Relaxed structures from a DFT study of Hf(OMe)4 adsorbed on diamond(100)-(2×1), with one H on each dimer atom

They can include metastable forms and reference structures, such as a clean host or a free molecule. Learned potentials proposed many of the starting structures, and made any amorphous part.

A slab (C132H44HfO4), relaxed in r2SCAN+rVV10 with the first 64 atoms held:
181
Lattice="10.0616 0 0 0 10.0616 0 0 0 32" pbc="T T F"
H 0 0.053 5.001
H 2.515 0.054 5
H 5.031 0.055 5
H 7.546 0.054 5
H 0 2.539 5.028
H 2.516 2.54 5.028
H 5.031 2.541 5.029
H 7.546 2.54 5.028
H 0 5.085 5
H 2.516 5.085 5
H 5.031 5.085 5.001
H 7.546 5.085 5
H 0 7.57 5.028
H 2.517 7.57 5.029
H 5.031 7.57 5.028
H 7.545 7.57 5.029
C 0 0.473 6.012
C 2.515 0.473 6.011
C 5.031 0.474 6.012
C 7.546 0.473 6.011
C 0 2.096 6.029
C 2.515 2.097 6.029
C 5.031 2.097 6.03
C 7.546 2.097 6.029
C 0 5.504 6.012
C 2.515 5.504 6.012
C 5.031 5.504 6.012
C 7.546 5.504 6.012
C 0 7.127 6.03
C 2.516 7.127 6.03
C 5.031 7.127 6.029
C 7.546 7.127 6.03
C 1.258 0.11 6.818
C 3.773 0.11 6.818
C 6.288 0.11 6.818
C 8.804 0.11 6.818
C 1.258 2.446 6.843
C 3.773 2.446 6.844
C 6.289 2.446 6.844
C 8.804 2.446 6.843
C 1.258 5.141 6.818
C 3.773 5.141 6.819
C 6.288 5.141 6.819
C 8.804 5.141 6.818
C 1.258 7.477 6.843
C 3.774 7.477 6.843
C 6.288 7.477 6.843
C 8.804 7.477 6.843
C 1.258 3.808 7.638
C 3.773 3.808 7.638
C 6.289 3.808 7.638
C 8.804 3.808 7.638
C 1.258 8.839 7.638
C 3.773 8.839 7.638
C 6.288 8.839 7.638
C 8.804 8.839 7.638
C 1.258 1.258 7.823
C 3.773 1.258 7.823
C 6.288 1.258 7.823
C 8.804 1.258 7.823
C 1.258 6.289 7.823
C 3.773 6.289 7.824
C 6.288 6.289 7.824
C 8.804 6.289 7.823
C 0 3.809 8.563
C 2.515 3.809 8.564
C 5.031 3.808 8.563
C 7.546 3.809 8.563
C 0 8.839 8.563
C 2.515 8.839 8.563
C 5.031 8.839 8.564
C 7.546 8.839 8.563
C 0 1.261 8.675
C 2.515 1.261 8.675
C 5.03 1.261 8.675
C 7.546 1.261 8.675
C 0 6.292 8.675
C 2.515 6.292 8.675
C 5.03 6.292 8.675
C 7.546 6.292 8.674
C 0 2.555 9.456
C 2.515 2.556 9.457
C 5.031 2.555 9.457
C 7.546 2.555 9.456
C 0 7.587 9.457
C 2.515 7.587 9.457
C 5.031 7.587 9.457
C 7.546 7.587 9.456
C 0 0.008 9.569
C 2.515 0.009 9.569
C 5.031 0.009 9.569
C 7.546 0.009 9.569
C 0 5.039 9.568
C 2.515 5.039 9.569
C 5.031 5.039 9.569
C 7.546 5.039 9.568
C 1.258 2.558 10.309
C 3.773 2.558 10.309
C 6.288 2.558 10.307
C 8.804 2.558 10.307
C 1.258 7.589 10.308
C 3.773 7.589 10.309
C 6.289 7.589 10.307
C 8.803 7.589 10.307
C 1.258 0.009 10.495
C 3.773 0.009 10.495
C 6.289 0.009 10.495
C 8.803 0.009 10.495
C 1.258 5.04 10.495
C 3.773 5.04 10.495
C 6.288 5.04 10.493
C 8.804 5.04 10.493
C 1.258 1.371 11.29
C 3.773 1.371 11.29
C 6.289 1.372 11.29
C 8.804 1.372 11.29
C 1.257 3.707 11.314
C 3.773 3.708 11.314
C 6.289 3.707 11.31
C 8.804 3.707 11.31
C 1.257 6.402 11.29
C 3.774 6.402 11.29
C 6.289 6.402 11.288
C 8.804 6.402 11.288
C 1.257 8.738 11.313
C 3.774 8.738 11.313
C 6.29 8.737 11.313
C 8.803 8.737 11.312
C -0.001 1.722 12.103
C 2.515 1.722 12.103
C 5.032 1.722 12.103
C 7.546 1.725 12.103
C 2.515 3.345 12.12
C 5.032 3.346 12.12
C 7.546 3.349 12.117
C 10.06 3.346 12.12
C 2.515 6.752 12.102
C 5.032 6.753 12.103
C 7.546 6.752 12.1
C 10.06 6.753 12.103
C 2.515 8.375 12.12
C 5.032 8.375 12.119
C 7.546 8.374 12.121
C 10.06 8.375 12.118
H 2.516 1.28 13.106
H 5.032 1.28 13.106
H 7.546 1.282 13.105
H 10.06 1.279 13.106
H 2.515 3.765 13.132
H 5.035 3.769 13.13
H 7.546 3.783 13.119
H 10.057 3.768 13.13
H 2.515 6.307 13.104
H 5.039 6.313 13.106
H 7.547 6.3 13.099
H 10.052 6.312 13.105
H 2.515 8.797 13.131
H 5.039 8.796 13.127
H 7.547 8.786 13.136
H 10.053 8.796 13.127
H 1.018 7.406 14.902
H 3.981 7.429 14.904
H 6.594 2.842 15.122
H 8.363 2.807 15.179
O 9.124 7.39 15.539
H 0.393 8.955 15.495
H 4.605 8.986 15.477
C 7.47 3.242 15.643
O 7.501 4.636 15.554
O 5.933 7.419 15.553
C 0.368 7.871 15.652
C 4.628 7.904 15.651
Hf 7.522 6.478 16.115
H 0.782 7.658 16.645
H 4.207 7.708 16.644
H 7.43 2.92 16.689
O 7.534 6.46 18.02
C 7.55 6.491 19.413
H 7.43 5.482 19.82
H 8.498 6.899 19.778
H 6.737 7.116 19.793

A slab (C132H44HfO4), relaxed in r2SCAN+rVV10 with the first 64 atoms held:
181
Lattice="10.0616 0 0 0 10.0616 0 0 0 32" pbc="T T F"
H 0 0.053 5.001
H 2.515 0.054 5
H 5.031 0.055 5
H 7.546 0.054 5
H 0 2.539 5.028
H 2.516 2.54 5.028
H 5.031 2.541 5.029
H 7.546 2.54 5.028
H 0 5.085 5
H 2.516 5.085 5
H 5.031 5.085 5.001
H 7.546 5.085 5
H 0 7.57 5.028
H 2.517 7.57 5.029
H 5.031 7.57 5.028
H 7.545 7.57 5.029
C 0 0.473 6.012
C 2.515 0.473 6.011
C 5.031 0.474 6.012
C 7.546 0.473 6.011
C 0 2.096 6.029
C 2.515 2.097 6.029
C 5.031 2.097 6.03
C 7.546 2.097 6.029
C 0 5.504 6.012
C 2.515 5.504 6.012
C 5.031 5.504 6.012
C 7.546 5.504 6.012
C 0 7.127 6.03
C 2.516 7.127 6.03
C 5.031 7.127 6.029
C 7.546 7.127 6.03
C 1.258 0.11 6.818
C 3.773 0.11 6.818
C 6.288 0.11 6.818
C 8.804 0.11 6.818
C 1.258 2.446 6.843
C 3.773 2.446 6.844
C 6.289 2.446 6.844
C 8.804 2.446 6.843
C 1.258 5.141 6.818
C 3.773 5.141 6.819
C 6.288 5.141 6.819
C 8.804 5.141 6.818
C 1.258 7.477 6.843
C 3.774 7.477 6.843
C 6.288 7.477 6.843
C 8.804 7.477 6.843
C 1.258 3.808 7.638
C 3.773 3.808 7.638
C 6.289 3.808 7.638
C 8.804 3.808 7.638
C 1.258 8.839 7.638
C 3.773 8.839 7.638
C 6.288 8.839 7.638
C 8.804 8.839 7.638
C 1.258 1.258 7.823
C 3.773 1.258 7.823
C 6.288 1.258 7.823
C 8.804 1.258 7.823
C 1.258 6.289 7.823
C 3.773 6.289 7.824
C 6.288 6.289 7.824
C 8.804 6.289 7.823
C 0 3.809 8.563
C 2.515 3.809 8.564
C 5.031 3.809 8.564
C 7.546 3.809 8.564
C 0 8.839 8.563
C 2.515 8.839 8.563
C 5.031 8.839 8.563
C 7.546 8.839 8.563
C 0 1.261 8.675
C 2.515 1.261 8.675
C 5.031 1.261 8.675
C 7.546 1.261 8.675
C 0 6.292 8.675
C 2.515 6.292 8.675
C 5.031 6.292 8.675
C 7.546 6.292 8.675
C 0 2.556 9.457
C 2.515 2.556 9.457
C 5.031 2.556 9.457
C 7.546 2.556 9.457
C 0 7.587 9.457
C 2.515 7.587 9.457
C 5.031 7.586 9.456
C 7.546 7.587 9.457
C 0 0.008 9.568
C 2.515 0.009 9.568
C 5.031 0.008 9.568
C 7.546 0.008 9.568
C 0 5.039 9.569
C 2.515 5.039 9.569
C 5.031 5.039 9.57
C 7.546 5.039 9.569
C 1.258 2.558 10.309
C 3.773 2.558 10.308
C 6.288 2.558 10.308
C 8.804 2.558 10.308
C 1.258 7.59 10.308
C 3.774 7.589 10.307
C 6.288 7.589 10.308
C 8.804 7.59 10.308
C 1.258 0.009 10.493
C 3.773 0.009 10.492
C 6.288 0.009 10.493
C 8.804 0.009 10.493
C 1.258 5.04 10.495
C 3.773 5.04 10.495
C 6.288 5.04 10.496
C 8.804 5.04 10.495
C 1.258 1.37 11.289
C 3.773 1.37 11.288
C 6.288 1.37 11.287
C 8.804 1.37 11.287
C 1.258 3.707 11.314
C 3.773 3.706 11.314
C 6.288 3.706 11.314
C 8.804 3.706 11.314
C 1.258 6.403 11.291
C 3.773 6.403 11.29
C 6.288 6.403 11.29
C 8.803 6.403 11.289
C 1.258 8.739 11.312
C 3.773 8.738 11.309
C 6.289 8.739 11.312
C 8.803 8.739 11.313
C -0.001 1.72 12.102
C 2.516 1.72 12.102
C 5.03 1.717 12.103
C 7.546 1.717 12.1
C 0 3.343 12.12
C 2.516 3.343 12.12
C 5.03 3.341 12.12
C 7.546 3.341 12.12
C 0 6.754 12.103
C 2.516 6.756 12.103
C 5.03 6.755 12.104
C 7.546 6.755 12.102
C 0 8.377 12.119
C 2.517 8.378 12.117
C 5.03 8.377 12.115
C 7.546 8.377 12.121
H 2.518 1.276 13.105
H 5.031 1.267 13.1
H 7.544 1.266 13.096
H 10.06 1.277 13.104
H -0.001 3.763 13.132
H 2.516 3.763 13.132
H 5.028 3.764 13.131
H 7.547 3.76 13.133
H 2.519 6.317 13.108
H 5.028 6.324 13.11
H 7.547 6.317 13.103
H 10.06 6.312 13.106
H 2.529 8.802 13.123
H 5.029 8.809 13.123
H 7.541 8.795 13.133
H 10.059 8.798 13.13
H 6.058 2.275 14.922
H 6.146 5.222 14.85
H 1.55 7.828 15.09
H 1.518 9.597 15.198
O 6.066 0.274 15.407
H 7.623 1.62 15.427
H 7.698 5.859 15.424
C 6.543 1.574 15.61
C 6.618 5.852 15.614
O 6.104 7.147 15.572
O 3.321 8.714 15.64
C 1.926 8.688 15.655
Hf 5.185 8.756 16.102
H 6.354 1.91 16.636
H 6.444 5.389 16.593
H 1.55 8.619 16.681
O 5.275 8.876 18.002
C 5.301 8.86 19.395
H 5.842 7.982 19.761
H 4.284 8.832 19.799
H 5.799 9.756 19.779

A slab (C132H44HfO4), relaxed in r2SCAN+rVV10 with the first 64 atoms held:
181
Lattice="10.0616 0 0 0 10.0616 0 0 0 32" pbc="T T F"
H 0 0.053 5.001
H 2.515 0.054 5
H 5.031 0.055 5
H 7.546 0.054 5
H 0 2.539 5.028
H 2.516 2.54 5.028
H 5.031 2.541 5.029
H 7.546 2.54 5.028
H 0 5.085 5
H 2.516 5.085 5
H 5.031 5.085 5.001
H 7.546 5.085 5
H 0 7.57 5.028
H 2.517 7.57 5.029
H 5.031 7.57 5.028
H 7.545 7.57 5.029
C 0 0.473 6.012
C 2.515 0.473 6.011
C 5.031 0.474 6.012
C 7.546 0.473 6.011
C 0 2.096 6.029
C 2.515 2.097 6.029
C 5.031 2.097 6.03
C 7.546 2.097 6.029
C 0 5.504 6.012
C 2.515 5.504 6.012
C 5.031 5.504 6.012
C 7.546 5.504 6.012
C 0 7.127 6.03
C 2.516 7.127 6.03
C 5.031 7.127 6.029
C 7.546 7.127 6.03
C 1.258 0.11 6.818
C 3.773 0.11 6.818
C 6.288 0.11 6.818
C 8.804 0.11 6.818
C 1.258 2.446 6.843
C 3.773 2.446 6.844
C 6.289 2.446 6.844
C 8.804 2.446 6.843
C 1.258 5.141 6.818
C 3.773 5.141 6.819
C 6.288 5.141 6.819
C 8.804 5.141 6.818
C 1.258 7.477 6.843
C 3.774 7.477 6.843
C 6.288 7.477 6.843
C 8.804 7.477 6.843
C 1.258 3.808 7.638
C 3.773 3.808 7.638
C 6.289 3.808 7.638
C 8.804 3.808 7.638
C 1.258 8.839 7.638
C 3.773 8.839 7.638
C 6.288 8.839 7.638
C 8.804 8.839 7.638
C 1.258 1.258 7.823
C 3.773 1.258 7.823
C 6.288 1.258 7.823
C 8.804 1.258 7.823
C 1.258 6.289 7.823
C 3.773 6.289 7.824
C 6.288 6.289 7.824
C 8.804 6.289 7.823
C 0 3.808 8.563
C 2.515 3.809 8.563
C 5.031 3.808 8.563
C 7.546 3.809 8.563
C 0 8.839 8.563
C 2.515 8.839 8.563
C 5.031 8.839 8.563
C 7.546 8.839 8.563
C 0 1.261 8.675
C 2.515 1.261 8.675
C 5.031 1.261 8.675
C 7.546 1.261 8.675
C 0 6.292 8.675
C 2.515 6.292 8.675
C 5.031 6.292 8.675
C 7.546 6.292 8.675
C 0 2.556 9.457
C 2.515 2.556 9.456
C 5.031 2.556 9.457
C 7.546 2.556 9.457
C 0 7.587 9.457
C 2.515 7.586 9.456
C 5.031 7.587 9.457
C 7.546 7.587 9.457
C 0 0.008 9.568
C 2.515 0.008 9.568
C 5.031 0.008 9.568
C 7.546 0.008 9.569
C 0 5.039 9.569
C 2.515 5.039 9.569
C 5.031 5.039 9.569
C 7.546 5.039 9.569
C 1.258 2.558 10.308
C 3.773 2.558 10.308
C 6.288 2.558 10.308
C 8.804 2.558 10.308
C 1.257 7.589 10.307
C 3.773 7.589 10.307
C 6.288 7.589 10.309
C 8.804 7.589 10.309
C 1.258 0.009 10.493
C 3.773 0.009 10.493
C 6.288 0.009 10.494
C 8.804 0.009 10.494
C 1.258 5.04 10.495
C 3.773 5.04 10.494
C 6.288 5.04 10.495
C 8.804 5.04 10.495
C 1.258 1.371 11.287
C 3.772 1.371 11.288
C 6.288 1.371 11.288
C 8.804 1.37 11.289
C 1.258 3.706 11.313
C 3.773 3.706 11.313
C 6.288 3.707 11.314
C 8.804 3.706 11.314
C 1.258 6.402 11.289
C 3.773 6.402 11.288
C 6.288 6.402 11.29
C 8.804 6.402 11.29
C 1.257 8.738 11.312
C 3.773 8.738 11.311
C 6.287 8.738 11.314
C 8.804 8.738 11.314
C 0.002 1.719 12.101
C 2.515 1.719 12.103
C 5.03 1.72 12.101
C 7.546 1.72 12.102
C 0.001 3.342 12.119
C 2.515 3.342 12.12
C 5.03 3.342 12.12
C 7.546 3.343 12.12
C 0.001 6.753 12.103
C 2.516 6.754 12.101
C 5.029 6.753 12.103
C 7.546 6.752 12.103
C 0.001 8.376 12.121
C 2.515 8.375 12.115
C 5.029 8.375 12.12
C 7.545 8.375 12.119
H 0.01 1.275 13.1
H 2.515 1.276 13.105
H 5.026 1.274 13.099
H 7.544 1.279 13.105
H 0 3.761 13.132
H 2.515 3.762 13.131
H 5.03 3.762 13.132
H 7.546 3.763 13.132
H 0.002 6.316 13.107
H 2.518 6.322 13.104
H 5.027 6.314 13.107
H 7.546 6.312 13.106
H 0.01 8.794 13.132
H 2.52 8.803 13.125
H 5.018 8.793 13.13
H 7.543 8.794 13.131
H 8.822 9.901 14.767
H 1.251 5.244 14.922
H 5.837 9.759 15.003
H 3.001 5.169 15.195
H 9.468 1.359 15.409
H 5.079 1.236 15.453
O 3.852 9.65 15.533
O 0.675 9.808 15.508
C 9.446 0.274 15.557
C 2.06 5.576 15.583
O 2.11 6.967 15.638
C 5.114 0.166 15.683
Hf 2.212 8.82 16.13
H 8.969 0.067 16.522
H 1.885 5.152 16.578
H 5.485 0.046 16.708
O 2.193 8.882 18.036
C 2.15 8.815 19.427
H 2.188 7.775 19.766
H 1.229 9.269 19.805
H 3 9.35 19.862

A slab (C132H44HfO4), relaxed in r2SCAN+rVV10 with the first 64 atoms held:
181
Lattice="10.0616 0 0 0 10.0616 0 0 0 32" pbc="T T F"
H 0 0.053 5.001
H 2.515 0.054 5
H 5.031 0.055 5
H 7.546 0.054 5
H 0 2.539 5.028
H 2.516 2.54 5.028
H 5.031 2.541 5.029
H 7.546 2.54 5.028
H 0 5.085 5
H 2.516 5.085 5
H 5.031 5.085 5.001
H 7.546 5.085 5
H 0 7.57 5.028
H 2.517 7.57 5.029
H 5.031 7.57 5.028
H 7.545 7.57 5.029
C 0 0.473 6.012
C 2.515 0.473 6.011
C 5.031 0.474 6.012
C 7.546 0.473 6.011
C 0 2.096 6.029
C 2.515 2.097 6.029
C 5.031 2.097 6.03
C 7.546 2.097 6.029
C 0 5.504 6.012
C 2.515 5.504 6.012
C 5.031 5.504 6.012
C 7.546 5.504 6.012
C 0 7.127 6.03
C 2.516 7.127 6.03
C 5.031 7.127 6.029
C 7.546 7.127 6.03
C 1.258 0.11 6.818
C 3.773 0.11 6.818
C 6.288 0.11 6.818
C 8.804 0.11 6.818
C 1.258 2.446 6.843
C 3.773 2.446 6.844
C 6.289 2.446 6.844
C 8.804 2.446 6.843
C 1.258 5.141 6.818
C 3.773 5.141 6.819
C 6.288 5.141 6.819
C 8.804 5.141 6.818
C 1.258 7.477 6.843
C 3.774 7.477 6.843
C 6.288 7.477 6.843
C 8.804 7.477 6.843
C 1.258 3.808 7.638
C 3.773 3.808 7.638
C 6.289 3.808 7.638
C 8.804 3.808 7.638
C 1.258 8.839 7.638
C 3.773 8.839 7.638
C 6.288 8.839 7.638
C 8.804 8.839 7.638
C 1.258 1.258 7.823
C 3.773 1.258 7.823
C 6.288 1.258 7.823
C 8.804 1.258 7.823
C 1.258 6.289 7.823
C 3.773 6.289 7.824
C 6.288 6.289 7.824
C 8.804 6.289 7.823
C 0 3.809 8.563
C 2.515 3.809 8.564
C 5.031 3.809 8.564
C 7.546 3.809 8.564
C 0 8.839 8.563
C 2.515 8.839 8.563
C 5.031 8.839 8.563
C 7.546 8.839 8.563
C 0 1.261 8.674
C 2.515 1.261 8.675
C 5.031 1.261 8.675
C 7.546 1.261 8.675
C 0 6.291 8.675
C 2.515 6.292 8.675
C 5.031 6.292 8.676
C 7.546 6.292 8.675
C 0 2.556 9.456
C 2.515 2.556 9.457
C 5.031 2.556 9.457
C 7.546 2.556 9.457
C 0 7.586 9.456
C 2.515 7.587 9.457
C 5.031 7.587 9.457
C 7.546 7.586 9.456
C 0 0.008 9.567
C 2.515 0.008 9.568
C 5.031 0.008 9.568
C 7.546 0.008 9.568
C 0 5.039 9.569
C 2.515 5.039 9.57
C 5.031 5.039 9.57
C 7.546 5.039 9.569
C 1.257 2.558 10.308
C 3.773 2.558 10.308
C 6.288 2.558 10.309
C 8.804 2.558 10.308
C 1.258 7.589 10.308
C 3.773 7.59 10.308
C 6.288 7.589 10.308
C 8.805 7.589 10.307
C 1.258 0.009 10.493
C 3.773 0.009 10.493
C 6.288 0.009 10.493
C 8.804 0.009 10.492
C 1.258 5.04 10.496
C 3.773 5.04 10.495
C 6.289 5.04 10.495
C 8.804 5.04 10.495
C 1.257 1.37 11.287
C 3.773 1.37 11.287
C 6.289 1.37 11.289
C 8.804 1.37 11.288
C 1.258 3.706 11.315
C 3.773 3.706 11.314
C 6.289 3.706 11.314
C 8.804 3.706 11.314
C 1.258 6.403 11.29
C 3.773 6.403 11.29
C 6.289 6.403 11.291
C 8.804 6.403 11.29
C 1.258 8.739 11.312
C 3.772 8.739 11.313
C 6.289 8.739 11.312
C 8.804 8.738 11.309
C 0 1.717 12.102
C 2.515 1.718 12.1
C 5.03 1.72 12.102
C 7.547 1.719 12.102
C -0.001 3.341 12.12
C 2.515 3.341 12.12
C 5.031 3.343 12.12
C 7.546 3.343 12.12
C -0.001 6.755 12.104
C 2.515 6.754 12.103
C 5.031 6.754 12.103
C 7.547 6.755 12.103
C 0 8.376 12.116
C 2.515 8.376 12.121
C 5.031 8.377 12.119
C 7.548 8.378 12.117
H -0.001 1.267 13.1
H 2.514 1.268 13.096
H 5.029 1.277 13.104
H 7.549 1.276 13.105
H 2.517 3.759 13.133
H 5.03 3.763 13.132
H 7.547 3.763 13.132
H 10.057 3.761 13.131
H 2.516 6.317 13.104
H 5.029 6.312 13.106
H 7.552 6.316 13.107
H 10.059 6.322 13.109
H -0.001 8.809 13.123
H 2.509 8.795 13.133
H 5.029 8.798 13.13
H 7.56 8.801 13.123
H 1.087 5.059 14.761
H 1.074 2.077 15.008
H 6.544 7.66 15.006
H 6.518 9.414 15.258
H 2.634 5.657 15.386
O 0.989 0.07 15.452
H 2.614 1.332 15.468
C 1.552 5.645 15.563
O 1.043 6.942 15.585
C 6.92 8.47 15.641
O 8.315 8.491 15.634
C 1.537 1.337 15.672
Hf 0.111 8.54 16.123
H 1.365 5.131 16.513
H 1.385 1.661 16.708
H 6.539 8.32 16.657
O 0.18 8.643 18.026
C 0.183 8.58 19.417
H 0.587 7.623 19.761
H 9.228 8.687 19.81
H 0.799 9.383 19.834
